Relaxed surfaces of Ta4SiTe4 (Pbam)

Miller indices refer to the conventional cell with roughly a = 10.5 Å, b = 18.3 Å, c = 4.8 Å. A slab's termination, or an adsorbate's site, needn't be the most stable one. Unless it was free, the lattice is the bulk crystal's, which may come from another functional.

A (100) slab (4 Si, 16 Ta and 16 Te atoms), relaxed in RPBE:
36
Lattice="4.7913 0 0 0 18.4584 0 0 0 27.8774" pbc="T T F"
Te 2.396 17.26 5.552
Te 0 1.864 5.828
Ta 0 17.767 7.175
Ta 2.396 1.075 7.334
Te 0 14.899 7.523
Te 2.396 3.834 8.188
Ta 2.396 16.406 8.312
Ta 0 2.211 8.695
Si 1.198 0 9.386
Si 3.593 0 9.386
Ta 0 16.247 10.078
Ta 2.396 2.052 10.461
Te 2.396 14.624 10.586
Te 0 3.559 11.25
Ta 2.396 17.384 11.439
Ta 0 0.691 11.597
Te 0 16.595 12.945
Te 2.396 1.199 13.221
Te 2.396 10.428 14.656
Te 0 7.366 14.932
Ta 0 9.92 16.28
Ta 2.396 8.155 16.439
Te 0 12.788 16.627
Te 2.396 5.395 17.292
Ta 2.396 11.281 17.416
Ta 0 7.018 17.8
Si 1.198 9.229 18.491
Si 3.593 9.229 18.491
Ta 0 11.44 19.182
Ta 2.396 7.177 19.566
Te 2.396 13.063 19.689
Te 0 5.67 20.354
Ta 2.396 10.304 20.543
Ta 0 8.538 20.702
Te 0 11.093 22.05
Te 2.396 8.03 22.325

A (100) slab with N added as an adsorbate (1 N, 8 Si, 32 Ta and 32 Te atoms), relaxed in RPBE with the first 56 atoms held:
73
Lattice="9.5825 0 0 0 18.4584 0 0 0 27.8774" pbc="T T F"
Te 2.396 17.26 4.302
Te 7.187 17.26 4.302
Te 0 1.864 4.578
Te 4.791 1.864 4.578
Ta 0 17.767 5.925
Ta 4.791 17.767 5.925
Ta 2.396 1.075 6.084
Ta 7.187 1.075 6.084
Te 0 14.899 6.273
Te 4.791 14.899 6.273
Te 2.396 3.834 6.938
Te 7.187 3.834 6.938
Ta 2.396 16.406 7.062
Ta 7.187 16.406 7.062
Ta 0 2.211 7.445
Ta 4.791 2.211 7.445
Si 1.198 0 8.136
Si 3.593 0 8.136
Si 5.989 0 8.136
Si 8.385 0 8.136
Ta 0 16.247 8.828
Ta 4.791 16.247 8.828
Ta 2.396 2.052 9.211
Ta 7.187 2.052 9.211
Te 2.396 14.624 9.336
Te 7.187 14.624 9.336
Te 0 3.559 10
Te 4.791 3.559 10
Ta 2.396 17.384 10.189
Ta 7.187 17.384 10.189
Ta 0 0.691 10.347
Ta 4.791 0.691 10.347
Te 0 16.595 11.695
Te 4.791 16.595 11.695
Te 2.396 1.199 11.971
Te 7.187 1.199 11.971
Te 2.396 10.428 13.406
Te 7.187 10.428 13.406
Te 0 7.366 13.682
Te 4.791 7.366 13.682
Ta 0 9.92 15.03
Ta 4.791 9.92 15.03
Ta 2.396 8.155 15.189
Ta 7.187 8.155 15.189
Te 0 12.788 15.377
Te 4.791 12.788 15.377
Te 2.396 5.395 16.042
Te 7.187 5.395 16.042
Ta 2.396 11.281 16.166
Ta 7.187 11.281 16.166
Ta 0 7.018 16.55
Ta 4.791 7.018 16.55
Si 1.198 9.229 17.241
Si 3.593 9.229 17.241
Si 5.989 9.229 17.241
Si 8.385 9.229 17.241
Ta 4.79 11.421 17.947
Ta 0 11.432 17.952
Ta 7.198 7.167 18.294
Ta 2.408 7.21 18.398
Te 2.41 13.021 18.474
Te 7.171 13.046 18.459
Te 4.923 5.499 18.97
Te 0.013 5.661 19.139
Ta 2.37 10.215 19.307
Ta 7.164 10.291 19.296
Ta 4.85 8.462 19.425
Ta 9.556 8.518 19.471
N 1.78 8.452 20.378
Te 4.711 10.957 20.839
Te 9.537 11.105 20.819
Te 7.215 8.007 21.069
Te 3.104 7.083 21.229

A (100) slab (8 Si, 32 Ta and 32 Te atoms), relaxed in RPBE with the first 56 atoms held:
72
Lattice="9.5825 0 0 0 18.4584 0 0 0 27.8774" pbc="T T F"
Te 2.396 17.26 4.302
Te 7.187 17.26 4.302
Te 0 1.864 4.578
Te 4.791 1.864 4.578
Ta 0 17.767 5.925
Ta 4.791 17.767 5.925
Ta 2.396 1.075 6.084
Ta 7.187 1.075 6.084
Te 0 14.899 6.273
Te 4.791 14.899 6.273
Te 2.396 3.834 6.938
Te 7.187 3.834 6.938
Ta 2.396 16.406 7.062
Ta 7.187 16.406 7.062
Ta 0 2.211 7.445
Ta 4.791 2.211 7.445
Si 1.198 0 8.136
Si 3.593 0 8.136
Si 5.989 0 8.136
Si 8.385 0 8.136
Ta 0 16.247 8.828
Ta 4.791 16.247 8.828
Ta 2.396 2.052 9.211
Ta 7.187 2.052 9.211
Te 2.396 14.624 9.336
Te 7.187 14.624 9.336
Te 0 3.559 10
Te 4.791 3.559 10
Ta 2.396 17.384 10.189
Ta 7.187 17.384 10.189
Ta 0 0.691 10.347
Ta 4.791 0.691 10.347
Te 0 16.595 11.695
Te 4.791 16.595 11.695
Te 2.396 1.199 11.971
Te 7.187 1.199 11.971
Te 2.396 10.428 13.406
Te 7.187 10.428 13.406
Te 0 7.366 13.682
Te 4.791 7.366 13.682
Ta 0 9.92 15.03
Ta 4.791 9.92 15.03
Ta 2.396 8.155 15.189
Ta 7.187 8.155 15.189
Te 0 12.788 15.377
Te 4.791 12.788 15.377
Te 2.396 5.395 16.042
Te 7.187 5.395 16.042
Ta 2.396 11.281 16.166
Ta 7.187 11.281 16.166
Ta 0 7.018 16.55
Ta 4.791 7.018 16.55
Si 1.198 9.229 17.241
Si 3.593 9.229 17.241
Si 5.989 9.229 17.241
Si 8.385 9.229 17.241
Ta 0.001 11.446 17.934
Ta 4.792 11.446 17.934
Ta 2.396 7.172 18.318
Ta 7.188 7.172 18.318
Te 2.396 13.059 18.439
Te 7.187 13.059 18.438
Te 0.001 5.674 19.103
Te 4.792 5.674 19.102
Ta 2.397 10.306 19.298
Ta 7.188 10.305 19.299
Ta 0.002 8.537 19.458
Ta 4.792 8.537 19.458
Te 0.001 11.092 20.797
Te 4.792 11.092 20.797
Te 2.398 8.03 21.072
Te 7.187 8.031 21.072

A (100) slab with H added as an adsorbate (1 H, 8 Si, 32 Ta and 32 Te atoms), relaxed in RPBE with the first 56 atoms held:
73
Lattice="9.5825 0 0 0 18.4584 0 0 0 27.8774" pbc="T T F"
Te 2.396 17.26 4.302
Te 7.187 17.26 4.302
Te 0 1.864 4.578
Te 4.791 1.864 4.578
Ta 0 17.767 5.925
Ta 4.791 17.767 5.925
Ta 2.396 1.075 6.084
Ta 7.187 1.075 6.084
Te 0 14.899 6.273
Te 4.791 14.899 6.273
Te 2.396 3.834 6.938
Te 7.187 3.834 6.938
Ta 2.396 16.406 7.062
Ta 7.187 16.406 7.062
Ta 0 2.211 7.445
Ta 4.791 2.211 7.445
Si 1.198 0 8.136
Si 3.593 0 8.136
Si 5.989 0 8.136
Si 8.385 0 8.136
Ta 0 16.247 8.828
Ta 4.791 16.247 8.828
Ta 2.396 2.052 9.211
Ta 7.187 2.052 9.211
Te 2.396 14.624 9.336
Te 7.187 14.624 9.336
Te 0 3.559 10
Te 4.791 3.559 10
Ta 2.396 17.384 10.189
Ta 7.187 17.384 10.189
Ta 0 0.691 10.347
Ta 4.791 0.691 10.347
Te 0 16.595 11.695
Te 4.791 16.595 11.695
Te 2.396 1.199 11.971
Te 7.187 1.199 11.971
Te 2.396 10.428 13.406
Te 7.187 10.428 13.406
Te 0 7.366 13.682
Te 4.791 7.366 13.682
Ta 0 9.92 15.03
Ta 4.791 9.92 15.03
Ta 2.396 8.155 15.189
Ta 7.187 8.155 15.189
Te 0 12.788 15.377
Te 4.791 12.788 15.377
Te 2.396 5.395 16.042
Te 7.187 5.395 16.042
Ta 2.396 11.281 16.166
Ta 7.187 11.281 16.166
Ta 0 7.018 16.55
Ta 4.791 7.018 16.55
Si 1.198 9.229 17.241
Si 3.593 9.229 17.241
Si 5.989 9.229 17.241
Si 8.385 9.229 17.241
Ta 0 11.443 17.948
Ta 4.791 11.445 17.93
Ta 2.392 7.172 18.317
Ta 7.191 7.172 18.317
Te 2.399 13.063 18.435
Te 7.183 13.063 18.435
Te 0 5.66 19.104
Te 4.791 5.664 19.09
Ta 2.393 10.309 19.298
Ta 7.19 10.309 19.298
Ta 4.791 8.553 19.41
Ta 0 8.514 19.532
Te 0 11.1 20.815
Te 4.791 11.111 20.791
Te 2.462 8.032 21.067
Te 7.121 8.032 21.067
H 0 7.975 21.272

A (100) slab with H added as an adsorbate (1 H, 8 Si, 32 Ta and 32 Te atoms), relaxed in RPBE with the first 56 atoms held:
73
Lattice="9.5825 0 0 0 18.4584 0 0 0 27.8774" pbc="T T F"
Te 2.396 17.26 4.302
Te 7.187 17.26 4.302
Te 0 1.864 4.578
Te 4.791 1.864 4.578
Ta 0 17.767 5.925
Ta 4.791 17.767 5.925
Ta 2.396 1.075 6.084
Ta 7.187 1.075 6.084
Te 0 14.899 6.273
Te 4.791 14.899 6.273
Te 2.396 3.834 6.938
Te 7.187 3.834 6.938
Ta 2.396 16.406 7.062
Ta 7.187 16.406 7.062
Ta 0 2.211 7.445
Ta 4.791 2.211 7.445
Si 1.198 0 8.136
Si 3.593 0 8.136
Si 5.989 0 8.136
Si 8.385 0 8.136
Ta 0 16.247 8.828
Ta 4.791 16.247 8.828
Ta 2.396 2.052 9.211
Ta 7.187 2.052 9.211
Te 2.396 14.624 9.336
Te 7.187 14.624 9.336
Te 0 3.559 10
Te 4.791 3.559 10
Ta 2.396 17.384 10.189
Ta 7.187 17.384 10.189
Ta 0 0.691 10.347
Ta 4.791 0.691 10.347
Te 0 16.595 11.695
Te 4.791 16.595 11.695
Te 2.396 1.199 11.971
Te 7.187 1.199 11.971
Te 2.396 10.428 13.406
Te 7.187 10.428 13.406
Te 0 7.366 13.682
Te 4.791 7.366 13.682
Ta 0 9.92 15.03
Ta 4.791 9.92 15.03
Ta 2.396 8.155 15.189
Ta 7.187 8.155 15.189
Te 0 12.788 15.377
Te 4.791 12.788 15.377
Te 2.396 5.395 16.042
Te 7.187 5.395 16.042
Ta 2.396 11.281 16.166
Ta 7.187 11.281 16.166
Ta 0 7.018 16.55
Ta 4.791 7.018 16.55
Si 1.198 9.229 17.241
Si 3.593 9.229 17.241
Si 5.989 9.229 17.241
Si 8.385 9.229 17.241
Ta 0.001 11.441 17.935
Ta 4.797 11.437 17.933
Ta 2.394 7.182 18.319
Ta 7.185 7.184 18.314
Te 2.51 13.184 18.328
Te 7.197 13.081 18.43
Te 0.004 5.686 19.115
Te 4.787 5.687 19.115
Ta 2.392 10.325 19.283
Ta 7.181 10.315 19.282
Ta 4.791 8.557 19.447
Ta 9.581 8.55 19.454
H 1.197 11.94 19.481
Te 4.782 11.11 20.806
Te 9.465 11.025 20.924
Te 7.175 8.036 21.075
Te 2.396 8.07 21.074

A (100) slab with Te4 beyond the crystal's formula (8 Si, 32 Ta and 36 Te atoms), relaxed in r2SCAN+rVV10:
76
Lattice="4.7913 0 0 0 36.9169 0 0 0 33.1514" pbc="T T F"
Te 2.396 35.727 7.339
Te 0 1.83 7.608
Ta 0 36.227 8.932
Ta 2.396 1.056 9.092
Te 0 33.398 9.282
Te 2.396 3.781 9.948
Ta 2.396 34.886 10.055
Ta 0 2.173 10.433
Si 1.198 36.909 11.117
Si 3.593 36.909 11.117
Ta 0 34.73 11.794
Ta 2.396 2.018 12.176
Te 2.396 33.137 12.309
Te 2.396 10.276 12.758
Te 0 26.129 12.932
Te 2.396 29.171 12.9
Te 0 3.488 12.952
Te 0 7.271 13.131
Ta 2.396 35.849 13.152
Ta 0 0.674 13.294
Ta 0 9.837 14.373
Ta 2.396 26.789 14.473
Ta 0 28.538 14.453
Ta 2.396 8.093 14.588
Te 0 12.675 14.622
Te 0 35.087 14.641
Te 2.396 20.028 14.665
Te 2.396 1.172 14.904
Te 0 31.321 15.022
Te 2.396 24.002 15.11
Te 0 18.688 15.173
Ta 2.396 11.215 15.444
Te 2.396 5.407 15.528
Ta 0 25.565 15.721
Ta 2.396 29.79 15.679
Ta 0 7.025 15.97
Si 1.198 9.229 16.576
Si 3.593 9.229 16.576
Si 1.197 27.688 16.576
Si 3.594 27.688 16.576
Ta 0 11.434 17.181
Ta 0 29.81 17.43
Ta 2.396 25.585 17.473
Te 2.396 13.051 17.623
Ta 2.396 7.243 17.707
Te 2.396 31.373 18.042
Te 0 36.687 17.978
Te 0 24.055 18.13
Te 2.396 17.286 18.248
Te 0 5.783 18.53
Te 0 20.288 18.51
Te 2.396 35.347 18.486
Ta 2.396 10.365 18.563
Ta 0 26.838 18.699
Ta 2.396 28.586 18.678
Ta 0 8.622 18.779
Ta 0 17.784 19.858
Te 0 11.187 20.02
Ta 2.396 19.526 20
Te 0 14.97 20.199
Te 0 29.247 20.22
Te 2.396 26.204 20.251
Te 2.396 8.183 20.394
Te 2.396 22.239 20.843
Ta 2.396 16.441 20.975
Ta 0 20.645 21.357
Si 1.198 18.466 22.035
Si 3.593 18.466 22.035
Ta 0 16.285 22.719
Ta 2.396 20.489 23.097
Te 2.396 14.678 23.203
Te 0 21.977 23.869
Ta 2.396 17.403 24.059
Ta 0 19.148 24.22
Te 0 16.628 25.543
Te 2.396 19.649 25.812

A (100) slab with Te2 beyond the crystal's formula (8 Si, 32 Ta and 34 Te atoms), relaxed in r2SCAN+rVV10:
74
Lattice="9.5825 0 0 0 18.4584 0 0 0 27.8225" pbc="T T F"
Te 2.396 17.016 7.434
Te 7.187 17.034 7.415
Te 0.01 1.602 7.467
Te 4.781 1.602 7.467
Ta 2.396 0.927 9.019
Ta 7.187 0.947 8.984
Ta 0.005 17.642 8.97
Ta 4.786 17.642 8.97
Te 4.803 14.856 9.541
Te 9.571 14.856 9.541
Te 7.187 3.718 9.645
Te 2.396 3.708 9.672
Ta 2.396 16.379 10.205
Ta 7.187 16.395 10.187
Ta 0.008 2.157 10.258
Ta 4.783 2.157 10.258
Si 1.198 0.019 11.117
Si 3.593 0.019 11.117
Si 5.982 0.041 11.076
Si 8.392 0.041 11.076
Te 2.396 7.149 11.884
Ta 2.396 2.116 12.026
Ta 7.187 2.129 12.003
Ta 0.01 16.362 11.96
Ta 4.782 16.362 11.96
Te 2.396 14.788 12.537
Te 7.187 14.801 12.529
Te 4.795 3.654 12.67
Te 9.578 3.654 12.67
Te 2.396 10.736 13.031
Te 4.982 7.682 13.064
Te 9.392 7.682 13.064
Te 7.187 10.753 13.051
Ta 7.187 17.608 13.133
Ta 0.011 0.86 13.238
Ta 4.78 0.86 13.238
Ta 2.396 17.537 13.287
Ta 2.396 8.308 14.535
Ta 0.011 10.089 14.585
Ta 4.78 10.089 14.585
Ta 7.187 8.379 14.69
Te 2.396 1.507 14.792
Te 7.187 1.524 14.771
Te 4.982 16.911 14.758
Te 9.392 16.911 14.758
Te 4.795 12.883 15.153
Te 9.578 12.883 15.153
Te 2.396 5.559 15.286
Te 7.187 5.572 15.294
Ta 2.396 11.345 15.797
Ta 7.187 11.358 15.819
Ta 0.01 7.133 15.863
Ta 4.782 7.133 15.863
Te 2.396 16.378 15.938
Si 1.198 9.248 16.706
Si 3.593 9.248 16.706
Si 5.982 9.27 16.747
Si 8.392 9.27 16.747
Ta 2.396 7.149 17.618
Ta 7.187 7.166 17.635
Ta 0.008 11.387 17.564
Ta 4.783 11.387 17.564
Te 2.396 12.937 18.151
Te 7.187 12.947 18.177
Te 4.803 5.626 18.282
Te 9.571 5.626 18.282
Ta 2.396 10.157 18.803
Ta 7.187 10.176 18.838
Ta 0.005 8.413 18.853
Ta 4.786 8.413 18.853
Te 2.396 7.787 20.389
Te 7.187 7.805 20.407
Te 0.01 10.831 20.355
Te 4.781 10.831 20.355

A (100) slab with OH added as an adsorbate (1 H, 1 O, 8 Si, 32 Ta and 32 Te atoms), relaxed in RPBE with the first 56 atoms held:
74
Lattice="9.5825 0 0 0 18.4584 0 0 0 27.8774" pbc="T T F"
Te 2.396 17.26 4.302
Te 7.187 17.26 4.302
Te 0 1.864 4.578
Te 4.791 1.864 4.578
Ta 0 17.767 5.925
Ta 4.791 17.767 5.925
Ta 2.396 1.075 6.084
Ta 7.187 1.075 6.084
Te 0 14.899 6.273
Te 4.791 14.899 6.273
Te 2.396 3.834 6.938
Te 7.187 3.834 6.938
Ta 2.396 16.406 7.062
Ta 7.187 16.406 7.062
Ta 0 2.211 7.445
Ta 4.791 2.211 7.445
Si 1.198 0 8.136
Si 3.593 0 8.136
Si 5.989 0 8.136
Si 8.385 0 8.136
Ta 0 16.247 8.828
Ta 4.791 16.247 8.828
Ta 2.396 2.052 9.211
Ta 7.187 2.052 9.211
Te 2.396 14.624 9.336
Te 7.187 14.624 9.336
Te 0 3.559 10
Te 4.791 3.559 10
Ta 2.396 17.384 10.189
Ta 7.187 17.384 10.189
Ta 0 0.691 10.347
Ta 4.791 0.691 10.347
Te 0 16.595 11.695
Te 4.791 16.595 11.695
Te 2.396 1.199 11.971
Te 7.187 1.199 11.971
Te 2.396 10.428 13.406
Te 7.187 10.428 13.406
Te 0 7.366 13.682
Te 4.791 7.366 13.682
Ta 0 9.92 15.03
Ta 4.791 9.92 15.03
Ta 2.396 8.155 15.189
Ta 7.187 8.155 15.189
Te 0 12.788 15.377
Te 4.791 12.788 15.377
Te 2.396 5.395 16.042
Te 7.187 5.395 16.042
Ta 2.396 11.281 16.166
Ta 7.187 11.281 16.166
Ta 0 7.018 16.55
Ta 4.791 7.018 16.55
Si 1.198 9.229 17.241
Si 3.593 9.229 17.241
Si 5.989 9.229 17.241
Si 8.385 9.229 17.241
Ta 0.025 11.442 17.954
Ta 4.766 11.442 17.953
Ta 2.396 7.178 18.324
Ta 7.187 7.174 18.316
Te 2.396 13.085 18.412
Te 7.187 13.083 18.373
Te 0.001 5.68 19.097
Te 4.79 5.68 19.097
Ta 7.187 10.273 19.236
Ta 2.396 10.372 19.447
Ta 0.02 8.558 19.465
Ta 4.771 8.558 19.465
Te 5.099 11.114 20.804
Te 9.275 11.114 20.804
Te 2.396 7.972 21.088
Te 7.187 7.969 21.056
O 2.396 11.378 21.23
H 2.397 10.828 22.031

A (100) slab with OH added as an adsorbate (1 H, 1 O, 8 Si, 32 Ta and 32 Te atoms), relaxed in RPBE with the first 56 atoms held:
74
Lattice="9.5825 0 0 0 18.4584 0 0 0 27.8774" pbc="T T F"
Te 2.396 17.26 4.302
Te 7.187 17.26 4.302
Te 0 1.864 4.578
Te 4.791 1.864 4.578
Ta 0 17.767 5.925
Ta 4.791 17.767 5.925
Ta 2.396 1.075 6.084
Ta 7.187 1.075 6.084
Te 0 14.899 6.273
Te 4.791 14.899 6.273
Te 2.396 3.834 6.938
Te 7.187 3.834 6.938
Ta 2.396 16.406 7.062
Ta 7.187 16.406 7.062
Ta 0 2.211 7.445
Ta 4.791 2.211 7.445
Si 1.198 0 8.136
Si 3.593 0 8.136
Si 5.989 0 8.136
Si 8.385 0 8.136
Ta 0 16.247 8.828
Ta 4.791 16.247 8.828
Ta 2.396 2.052 9.211
Ta 7.187 2.052 9.211
Te 2.396 14.624 9.336
Te 7.187 14.624 9.336
Te 0 3.559 10
Te 4.791 3.559 10
Ta 2.396 17.384 10.189
Ta 7.187 17.384 10.189
Ta 0 0.691 10.347
Ta 4.791 0.691 10.347
Te 0 16.595 11.695
Te 4.791 16.595 11.695
Te 2.396 1.199 11.971
Te 7.187 1.199 11.971
Te 2.396 10.428 13.406
Te 7.187 10.428 13.406
Te 0 7.366 13.682
Te 4.791 7.366 13.682
Ta 0 9.92 15.03
Ta 4.791 9.92 15.03
Ta 2.396 8.155 15.189
Ta 7.187 8.155 15.189
Te 0 12.788 15.377
Te 4.791 12.788 15.377
Te 2.396 5.395 16.042
Te 7.187 5.395 16.042
Ta 2.396 11.281 16.166
Ta 7.187 11.281 16.166
Ta 0 7.018 16.55
Ta 4.791 7.018 16.55
Si 1.198 9.229 17.241
Si 3.593 9.229 17.241
Si 5.989 9.229 17.241
Si 8.385 9.229 17.241
Ta 0 11.448 17.931
Ta 4.792 11.448 17.931
Ta 7.187 7.244 18.299
Ta 2.396 7.044 18.409
Te 2.396 13.059 18.441
Te 7.187 13.069 18.433
Te 5.09 5.667 19.097
Te 9.283 5.668 19.099
O 2.395 5.204 19.326
Ta 2.396 10.302 19.299
Ta 7.187 10.312 19.293
Ta 0.022 8.524 19.454
Ta 4.77 8.524 19.454
H 2.397 5.215 20.298
Te 0 11.101 20.789
Te 4.791 11.101 20.789
Te 2.396 8.085 21.127
Te 7.187 8.103 21.102

A (100) slab with H added as an adsorbate (1 H, 8 Si, 32 Ta and 32 Te atoms), relaxed in RPBE with the first 36 atoms held:
73
Lattice="9.5825 0 0 0 18.4584 0 0 0 27.8774" pbc="T T F"
Te 2.396 17.219 4.381
Te 7.187 17.219 4.381
Te 0 1.826 4.624
Te 4.791 1.826 4.624
Ta 0 17.744 5.999
Ta 4.791 17.744 5.999
Ta 2.396 1.053 6.139
Ta 7.187 1.053 6.139
Te 0 14.88 6.377
Te 4.791 14.88 6.377
Te 2.396 3.821 6.964
Te 7.187 3.821 6.964
Ta 2.396 16.395 7.15
Ta 7.187 16.395 7.15
Ta 0 2.203 7.488
Ta 4.791 2.203 7.488
Si 1.198 0 8.203
Si 3.593 0 8.203
Si 5.989 0 8.203
Si 8.385 0 8.203
Ta 0 16.255 8.917
Ta 4.791 16.255 8.917
Ta 2.396 2.063 9.256
Ta 7.187 2.063 9.256
Te 2.396 14.637 9.442
Te 7.187 14.637 9.442
Te 0 3.578 10.029
Te 4.791 3.578 10.029
Ta 2.396 17.406 10.266
Ta 7.187 17.406 10.266
Ta 0 0.715 10.406
Ta 4.791 0.715 10.406
Te 2.396 10.469 13.353
Te 7.187 10.469 13.353
Te 0 7.404 13.596
Te 4.791 7.404 13.596
Te 0 16.635 11.776
Te 4.791 16.635 11.776
Te 2.396 1.238 12.019
Te 7.187 1.238 12.019
Ta 0 9.941 14.972
Ta 4.791 9.949 14.952
Ta 2.394 8.169 15.1
Ta 7.189 8.169 15.1
Te 4.791 12.808 15.339
Te 0 12.801 15.358
Te 2.399 5.406 15.926
Te 7.184 5.406 15.926
Ta 2.394 11.301 16.117
Ta 7.189 11.301 16.117
Ta 4.791 7.022 16.448
Ta 0 7.014 16.468
Si 1.202 9.226 17.176
Si 3.591 9.234 17.152
Si 5.991 9.234 17.152
Si 8.38 9.226 17.176
Ta 0 11.43 17.906
Ta 4.791 11.438 17.879
Ta 2.395 7.159 18.221
Ta 7.187 7.159 18.221
Te 2.399 13.05 18.409
Te 7.183 13.05 18.409
Te 0 5.634 19.003
Te 4.791 5.642 18.976
Ta 2.396 10.284 19.236
Ta 7.187 10.284 19.236
Ta 4.791 8.531 19.316
Ta 0 8.485 19.454
Te 4.791 11.069 20.737
Te 0 11.055 20.767
Te 2.466 7.991 20.979
Te 7.117 7.991 20.979
H 0 7.923 21.185

A (100) slab with H added as an adsorbate (1 H, 8 Si, 32 Ta and 32 Te atoms), relaxed in RPBE with the first 36 atoms held:
73
Lattice="9.5825 0 0 0 18.4584 0 0 0 27.8774" pbc="T T F"
Te 2.396 17.219 4.381
Te 7.187 17.219 4.381
Te 0 1.826 4.624
Te 4.791 1.826 4.624
Ta 0 17.744 5.999
Ta 4.791 17.744 5.999
Ta 2.396 1.053 6.139
Ta 7.187 1.053 6.139
Te 0 14.88 6.377
Te 4.791 14.88 6.377
Te 2.396 3.821 6.964
Te 7.187 3.821 6.964
Ta 2.396 16.395 7.15
Ta 7.187 16.395 7.15
Ta 0 2.203 7.488
Ta 4.791 2.203 7.488
Si 1.198 0 8.203
Si 3.593 0 8.203
Si 5.989 0 8.203
Si 8.385 0 8.203
Ta 0 16.255 8.917
Ta 4.791 16.255 8.917
Ta 2.396 2.063 9.256
Ta 7.187 2.063 9.256
Te 2.396 14.637 9.442
Te 7.187 14.637 9.442
Te 0 3.578 10.029
Te 4.791 3.578 10.029
Ta 2.396 17.406 10.266
Ta 7.187 17.406 10.266
Ta 0 0.715 10.406
Ta 4.791 0.715 10.406
Te 2.396 10.469 13.353
Te 7.187 10.469 13.353
Te 0 7.404 13.596
Te 4.791 7.404 13.596
Te 0 16.635 11.777
Te 4.791 16.635 11.777
Te 2.396 1.238 12.019
Te 7.187 1.238 12.019
Ta 0.004 9.941 14.966
Ta 4.794 9.941 14.979
Ta 2.397 8.173 15.107
Ta 7.187 8.172 15.109
Te 9.468 12.812 15.184
Te 4.785 12.809 15.333
Te 2.398 5.406 15.936
Te 7.191 5.405 15.936
Ta 2.399 11.289 16.124
Ta 7.184 11.284 16.125
Ta 0.002 7.021 16.458
Ta 4.794 7.019 16.459
H 1.187 12.728 16.867
Si 1.202 9.224 17.169
Si 3.598 9.216 17.175
Si 5.993 9.213 17.171
Si 8.388 9.217 17.165
Ta 0.007 11.433 17.864
Ta 4.801 11.423 17.873
Ta 2.401 7.165 18.229
Ta 7.192 7.163 18.228
Te 7.199 13.061 18.406
Te 2.517 13.082 18.548
Te 0.006 5.656 19.004
Te 4.794 5.653 19.005
Ta 2.401 10.288 19.229
Ta 7.192 10.285 19.216
Ta 0.006 8.521 19.374
Ta 4.798 8.516 19.374
Te 0.004 11.08 20.721
Te 4.808 11.054 20.749
Te 2.395 8.007 20.994
Te 7.197 8.006 20.991

A (100) slab with S added as an adsorbate (1 S, 8 Si, 32 Ta and 32 Te atoms), relaxed in RPBE with the first 36 atoms held:
73
Lattice="9.5825 0 0 0 18.4584 0 0 0 27.8774" pbc="T T F"
Te 2.396 17.219 4.381
Te 7.187 17.219 4.381
Te 0 1.826 4.624
Te 4.791 1.826 4.624
Ta 0 17.744 5.999
Ta 4.791 17.744 5.999
Ta 2.396 1.053 6.139
Ta 7.187 1.053 6.139
Te 0 14.88 6.377
Te 4.791 14.88 6.377
Te 2.396 3.821 6.964
Te 7.187 3.821 6.964
Ta 2.396 16.395 7.15
Ta 7.187 16.395 7.15
Ta 0 2.203 7.488
Ta 4.791 2.203 7.488
Si 1.198 0 8.203
Si 3.593 0 8.203
Si 5.989 0 8.203
Si 8.385 0 8.203
Ta 0 16.255 8.917
Ta 4.791 16.255 8.917
Ta 2.396 2.063 9.256
Ta 7.187 2.063 9.256
Te 2.396 14.637 9.442
Te 7.187 14.637 9.442
Te 0 3.578 10.029
Te 4.791 3.578 10.029
Ta 2.396 17.406 10.266
Ta 7.187 17.406 10.266
Ta 0 0.715 10.406
Ta 4.791 0.715 10.406
Te 2.396 10.469 13.353
Te 7.187 10.469 13.353
Te 0 7.404 13.596
Te 4.791 7.404 13.596
Te 0 16.635 11.776
Te 4.791 16.635 11.776
Te 2.396 1.238 12.019
Te 7.187 1.238 12.019
Ta 0 9.935 14.982
Ta 4.792 9.943 14.958
Ta 2.391 8.168 15.098
Ta 7.193 8.167 15.098
Te 0 12.797 15.385
Te 4.792 12.797 15.37
Te 2.411 5.41 15.92
Te 7.172 5.41 15.921
Ta 2.391 11.283 16.127
Ta 7.193 11.282 16.128
Ta 4.792 7.008 16.449
Ta 0.001 6.999 16.454
Si 1.195 9.202 17.192
Si 3.586 9.216 17.152
Si 5.997 9.216 17.153
Si 8.389 9.201 17.193
Ta 0.001 11.408 17.914
Ta 4.792 11.41 17.903
Ta 2.386 7.145 18.242
Ta 7.198 7.145 18.244
Te 2.41 13.003 18.434
Te 7.173 13.002 18.436
Te 0 5.585 18.932
Te 4.792 5.612 18.965
Ta 4.789 8.499 19.314
Ta 2.386 10.226 19.262
Ta 7.198 10.225 19.264
Ta 0.003 8.442 19.491
Te 0 11.066 20.747
Te 4.792 11.024 20.756
Te 2.541 7.932 21.026
Te 7.049 7.931 21.029
S 9.567 7.668 21.826
